Relaxed crystal structures

CoGaSn2Sb3 (Pmmm), relaxed in r2SCAN+rVV10:
{"group": "Pmmm", "cell": {"a": 2.995, "b": 4.188, "c": 13.122}, "sites": [["Co", "1a", 0, 0, 0], ["Ga", "1f", 0.5, 0.5, 0], ["Sn", "2s", 0.5, 0, 0.165], ["Sb", "1d", 0.5, 0, 0.5], ["Sb", "2t", 0.5, 0.5, 0.3264]]}

CoGaSn2Sb3 (Cm), relaxed in r2SCAN+rVV10:
{"group": "Cm", "cell": {"a": 8.153, "b": 8.04, "c": 5.603, "beta": 105.75}, "sites": [["Co", "2a", 0, 0, 0], ["Ga", "2a", 0.2661, 0, 0.9213], ["Sn", "4b", 0.113, 0.2173, 0.3284], ["Sb", "2a", 0.6994, 0, 0.0408], ["Sb", "4b", 0.4389, 0.247, 0.7221]]}

CoSn3Sb3 (P1), relaxed in r2SCAN+rVV10:
{"group": "P1", "cell": {"a": 5.325, "b": 6.126, "c": 6.357, "alpha": 66.54, "beta": 87.51, "gamma": 74.33}, "sites": [["Co", "1a", 0, 0, 0], ["Sn", "1a", 0.3131, 0.7281, 0.8304], ["Sn", "1a", 0.3327, 0.9045, 0.315], ["Sn", "1a", 0.8684, 0.6276, 0.2784], ["Sb", "1a", 0.1546, 0.3509, 0.7252], ["Sb", "1a", 0.6823, 0.0493, 0.7003], ["Sb", "1a", 0.6911, 0.2572, 0.1796]]}

CoGaSn2Sb3 (R-3m), relaxed in r2SCAN+rVV10:
{"group": "R-3m", "cell": {"a": 4.322, "c": 70.666}, "sites": [["Co", "6c", 0, 0, 0.3587], ["Sb", "6c", 0, 0, 0.6799], ["Sb", "6c", 0, 0, 0.0411], ["Ga", "6c", 0, 0, 0.0785], ["Sb", "6c", 0, 0, 0.7578], ["Sn", "6c", 0, 0, 0.7977], ["Sn", "6c", 0, 0, 0.4802]]}

CoGaSn2Sb3 (P-1), relaxed in r2SCAN+rVV10:
{"group": "P-1", "cell": {"a": 6.429, "b": 6.392, "c": 18.214, "alpha": 83.05, "beta": 91.42, "gamma": 89.81}, "sites": [["Co", "2i", 0.1174, 0.9832, 0.0657], ["Co", "2i", 0.6082, 0.4736, 0.0756], ["Sb", "2i", 0.2516, 0.6244, 0.0436], ["Sb", "2i", 0.7726, 0.827, 0.0567], ["Sb", "2i", 0.9742, 0.3179, 0.1163], ["Sb", "2i", 0.4683, 0.1127, 0.0991], ["Sb", "2i", 0.1985, 0.8665, 0.2059], ["Sb", "2i", 0.5306, 0.5309, 0.2082], ["Ga", "2i", 0.3531, 0.1867, 0.2848], ["Ga", "2i", 0.8461, 0.6834, 0.2882], ["Sn", "2i", 0.6318, 0.9395, 0.3617], ["Sn", "2i", 0.1013, 0.3989, 0.3616], ["Sn", "2i", 0.8583, 0.1476, 0.4638], ["Sn", "2i", 0.3833, 0.629, 0.4443]]}

CoGaSn2Sb3 (Cm), relaxed in r2SCAN+rVV10:
{"group": "Cm", "cell": {"a": 7.283, "b": 4.222, "c": 53.827, "beta": 90.1}, "sites": [["Co", "2a", 0, 0, 0], ["Co", "2a", 0.0262, 0, 0.9103], ["Co", "2a", 0.3263, 0, 0.0297], ["Co", "2a", 0.3574, 0, 0.9401], ["Co", "2a", 0.6787, 0, 0.9705], ["Ga", "2a", 0.0169, 0, 0.9552], ["Ga", "2a", 0.3404, 0, 0.985], ["Ga", "2a", 0.6647, 0, 0.016], ["Ga", "2a", 0.6906, 0, 0.9254], ["Ga", "2a", 0.9968, 0, 0.0441], ["Sn", "2a", 0.0084, 0, 0.347], ["Sn", "2a", 0.0173, 0, 0.6575], ["Sn", "2a", 0.3369, 0, 0.1746], ["Sn", "2a", 0.3399, 0, 0.281], ["Sn", "2a", 0.3491, 0, 0.5904], ["Sn", "2a", 0.3584, 0, 0.8923], ["Sn", "2a", 0.6679, 0, 0.1082], ["Sn", "2a", 0.6769, 0, 0.413], ["Sn", "2a", 0.6862, 0, 0.7247], ["Sn", "2a", 0.6897, 0, 0.8256], ["Sb", "2a", 0.0029, 0, 0.1438], ["Sb", "2a", 0.0055, 0, 0.2435], ["Sb", "2a", 0.0113, 0, 0.4511], ["Sb", "2a", 0.0145, 0, 0.552], ["Sb", "2a", 0.0202, 0, 0.7573], ["Sb", "2a", 0.0251, 0, 0.8598], ["Sb", "2a", 0.3348, 0, 0.0761], ["Sb", "2a", 0.3426, 0, 0.3819], ["Sb", "2a", 0.3455, 0, 0.4819], ["Sb", "2a", 0.3517, 0, 0.6899], ["Sb", "2a", 0.3555, 0, 0.7932], ["Sb", "2a", 0.6714, 0, 0.2122], ["Sb", "2a", 0.6742, 0, 0.3124], ["Sb", "2a", 0.6804, 0, 0.5211], ["Sb", "2a", 0.6833, 0, 0.6209]]}

CoGaSn2Sb3 (P-1), relaxed in r2SCAN+rVV10:
{"group": "P-1", "cell": {"a": 6.458, "b": 6.421, "c": 18.676, "alpha": 83.56, "beta": 93.03, "gamma": 89.68}, "sites": [["Co", "2i", 0.1193, 0.9852, 0.0678], ["Co", "2i", 0.6197, 0.4691, 0.0643], ["Sb", "2i", 0.2688, 0.6336, 0.0535], ["Sb", "2i", 0.7722, 0.83, 0.0481], ["Sb", "2i", 0.9755, 0.3273, 0.1116], ["Sb", "2i", 0.4859, 0.1002, 0.1042], ["Ga", "2i", 0.0923, 0.9429, 0.1912], ["Ga", "2i", 0.5924, 0.484, 0.1863], ["Sb", "2i", 0.3556, 0.1886, 0.2663], ["Sb", "2i", 0.8433, 0.6939, 0.2759], ["Sn", "2i", 0.6085, 0.9194, 0.3681], ["Sn", "2i", 0.1175, 0.4054, 0.3637], ["Sn", "2i", 0.8722, 0.1443, 0.4557], ["Sn", "2i", 0.3663, 0.6372, 0.4546]]}

CoGaSn2Sb3 (P-1), relaxed in r2SCAN+rVV10:
{"group": "P-1", "cell": {"a": 6.449, "b": 6.359, "c": 45.898, "alpha": 91.11, "beta": 89.13, "gamma": 89.76}, "sites": [["Co", "1a", 0, 0, 0], ["Co", "1e", 0.5, 0.5, 0], ["Co", "2i", 0.2898, 0.0073, 0.065], ["Co", "2i", 0.7883, 0.5126, 0.0661], ["Co", "2i", 0.5058, 0.0235, 0.1222], ["Co", "2i", 1.0032, 0.5129, 0.1223], ["Sb", "2i", 0.8546, 0.3616, 0.0138], ["Sb", "2i", 0.3558, 0.1438, 0.0135], ["Sb", "2i", 0.435, 0.6492, 0.0506], ["Sb", "2i", 0.934, 0.8644, 0.0506], ["Sb", "2i", 0.1406, 0.3654, 0.0754], ["Sb", "2i", 0.6408, 0.1568, 0.0757], ["Sb", "2i", 0.6593, 0.6657, 0.1153], ["Sb", "2i", 0.1592, 0.8692, 0.1134], ["Sb", "2i", 0.3518, 0.3851, 0.1389], ["Sb", "2i", 0.867, 0.156, 0.1381], ["Sb", "2i", 0.6752, 0.3505, 0.2084], ["Sb", "2i", 0.1353, 0.8248, 0.2096], ["Sb", "2i", 0.1557, 0.3415, 0.2735], ["Sb", "2i", 0.6475, 0.8447, 0.2725], ["Sb", "2i", 0.6454, 0.3531, 0.3362], ["Ga", "2i", 0.9278, 0.5793, 0.1711], ["Ga", "2i", 0.9027, 0.0968, 0.2419], ["Ga", "2i", 0.3997, 0.5878, 0.2405], ["Ga", "2i", 0.3962, 0.0928, 0.3057], ["Ga", "2i", 0.8996, 0.6019, 0.3045], ["Sn", "2i", 0.452, 0.0298, 0.1763], ["Sn", "2i", 0.1422, 0.8512, 0.3355], ["Sn", "2i", 0.893, 0.1038, 0.3732], ["Sn", "2i", 0.3853, 0.6098, 0.3731], ["Sn", "2i", 0.1357, 0.3613, 0.4094], ["Sn", "2i", 0.6345, 0.8629, 0.4092], ["Sn", "2i", 0.3797, 0.1149, 0.4458], ["Sn", "2i", 0.8826, 0.6195, 0.4455], ["Sn", "2i", 0.6265, 0.374, 0.4814], ["Sn", "2i", 0.1275, 0.8709, 0.4822]]}

CoGaSn2Sb3 (P1), relaxed in r2SCAN+rVV10:
{"group": "P1", "cell": {"a": 6.42, "b": 6.357, "c": 45.743, "alpha": 91.65, "beta": 88.55, "gamma": 89.79}, "sites": [["Co", "1a", 0, 0, 0], ["Co", "1a", 0.49, 0.4981, -0.006], ["Co", "1a", 0.2658, 0.0094, 0.0604], ["Co", "1a", 0.7698, 0.5139, 0.0634], ["Co", "1a", 0.4867, 0.0312, 0.1199], ["Co", "1a", -0.0174, 0.5217, 0.1211], ["Co", "1a", 0.7201, 0.9854, 0.9295], ["Co", "1a", 0.2221, 0.4825, 0.9348], ["Co", "1a", 0.4966, 0.9622, 0.8747], ["Co", "1a", 1.003, 0.4714, 0.8723], ["Sb", "1a", 0.8402, 0.3631, 0.0114], ["Sb", "1a", 0.3547, 0.1448, 0.0091], ["Sb", "1a", 0.4213, 0.6471, 0.0461], ["Sb", "1a", 0.9105, 0.8627, 0.0495], ["Sb", "1a", 0.1214, 0.3722, 0.073], ["Sb", "1a", 0.6166, 0.1618, 0.0725], ["Sb", "1a", 0.6327, 0.6667, 0.1118], ["Sb", "1a", 0.1429, 0.8754, 0.1127], ["Sb", "1a", 0.3319, 0.3804, 0.1359], ["Sb", "1a", 0.8393, 0.1727, 0.134], ["Sb", "1a", 0.1333, 0.6401, 0.9852], ["Sb", "1a", 0.6514, 0.8572, 0.9825], ["Sb", "1a", 0.5813, 0.3404, 0.9448], ["Sb", "1a", 0.065, 0.1261, 0.9479], ["Sb", "1a", 0.8716, 0.6264, 0.9198], ["Sb", "1a", 0.3678, 0.8376, 0.9228], ["Sb", "1a", 0.3527, 0.3314, 0.8838], ["Sb", "1a", 0.8404, 0.1232, 0.8798], ["Sb", "1a", 0.6471, 0.6062, 0.8558], ["Sb", "1a", 0.1485, 0.8196, 0.8621], ["Sb", "1a", 0.653, 0.3192, 0.2047], ["Sb", "1a", 0.1343, 0.8054, 0.2048], ["Sb", "1a", 0.1384, 0.3241, 0.2707], ["Sb", "1a", 0.6358, 0.8259, 0.2674], ["Sb", "1a", 0.6255, 0.3391, 0.3329], ["Sb", "1a", 0.1246, 0.8375, 0.3329], ["Sb", "1a", 0.1132, 0.3506, 0.3971], ["Sb", "1a", 0.6138, 0.8525, 0.3966], ["Sb", "1a", 0.5942, 0.3738, 0.4608], ["Sb", "1a", 0.1095, 0.856, 0.4608], ["Ga", "1a", 0.8456, 0.6185, 0.1707], ["Ga", "1a", 0.8996, 0.0812, 0.2372], ["Ga", "1a", 0.3804, 0.561, 0.2369], ["Ga", "1a", 0.3856, 0.077, 0.3012], ["Ga", "1a", 0.8766, 0.5857, 0.3006], ["Ga", "1a", 0.8707, 0.0962, 0.3647], ["Ga", "1a", 0.3678, 0.5937, 0.365], ["Ga", "1a", 0.3583, 0.1077, 0.4289], ["Ga", "1a", 0.8571, 0.6087, 0.4287], ["Ga", "1a", 0.3455, 0.6219, 0.4953], ["Sn", "1a", 0.5153, 0.9334, 0.1742], ["Sn", "1a", 0.8453, 0.1225, 0.4971], ["Sn", "1a", 0.5725, 0.8658, 0.5293], ["Sn", "1a", 0.1064, 0.3923, 0.5292], ["Sn", "1a", 0.833, 0.6363, 0.5651], ["Sn", "1a", 0.3323, 0.1367, 0.5664], ["Sn", "1a", 0.0705, 0.8934, 0.6023], ["Sn", "1a", 0.5815, 0.3947, 0.6022], ["Sn", "1a", 0.3206, 0.6524, 0.6383], ["Sn", "1a", 0.8183, 0.1512, 0.6394], ["Sn", "1a", 0.5531, 0.916, 0.6756], ["Sn", "1a", 0.0738, 0.4013, 0.6751], ["Sn", "1a", 0.809, 0.6647, 0.709], ["Sn", "1a", 0.3032, 0.1671, 0.7147], ["Sn", "1a", 0.037, 0.9085, 0.7487], ["Sn", "1a", 0.5609, 0.4383, 0.7481], ["Sn", "1a", 0.3026, 0.6901, 0.7858], ["Sn", "1a", 0.8005, 0.1908, 0.7848], ["Sn", "1a", 0.1196, 0.3647, 0.8197], ["Sn", "1a", 0.4536, 0.0464, 0.82]]}

Sn2Sb3 (R-3m), relaxed in r2SCAN+rVV10:
{"group": "R-3m", "cell": {"a": 4.301, "c": 26.826}, "sites": [["Sb", "3a", 0, 0, 0], ["Sn", "6c", 0, 0, 0.399], ["Sb", "6c", 0, 0, 0.8002]]}

CoGaSn2Sb3 (Pmn21), relaxed in r2SCAN+rVV10:
{"group": "Pmn2_1", "cell": {"a": 4.207, "b": 25.756, "c": 6.05}, "sites": [["Co", "2a", 0, 0.0407, 0], ["Co", "2a", 0, 0.8774, 0.0166], ["Ga", "2a", 0, 0.1179, 0.7518], ["Ga", "2a", 0, 0.9607, 0.7564], ["Sn", "2a", 0, 0.2845, 0.7643], ["Sn", "2a", 0, 0.4544, 0.7713], ["Sn", "2a", 0, 0.6246, 0.7715], ["Sn", "2a", 0, 0.7946, 0.7644], ["Sb", "2a", 0, 0.116, 0.2627], ["Sb", "2a", 0, 0.285, 0.2735], ["Sb", "2a", 0, 0.4576, 0.2729], ["Sb", "2a", 0, 0.6309, 0.2735], ["Sb", "2a", 0, 0.8025, 0.2877], ["Sb", "2a", 0, 0.9612, 0.2541]]}
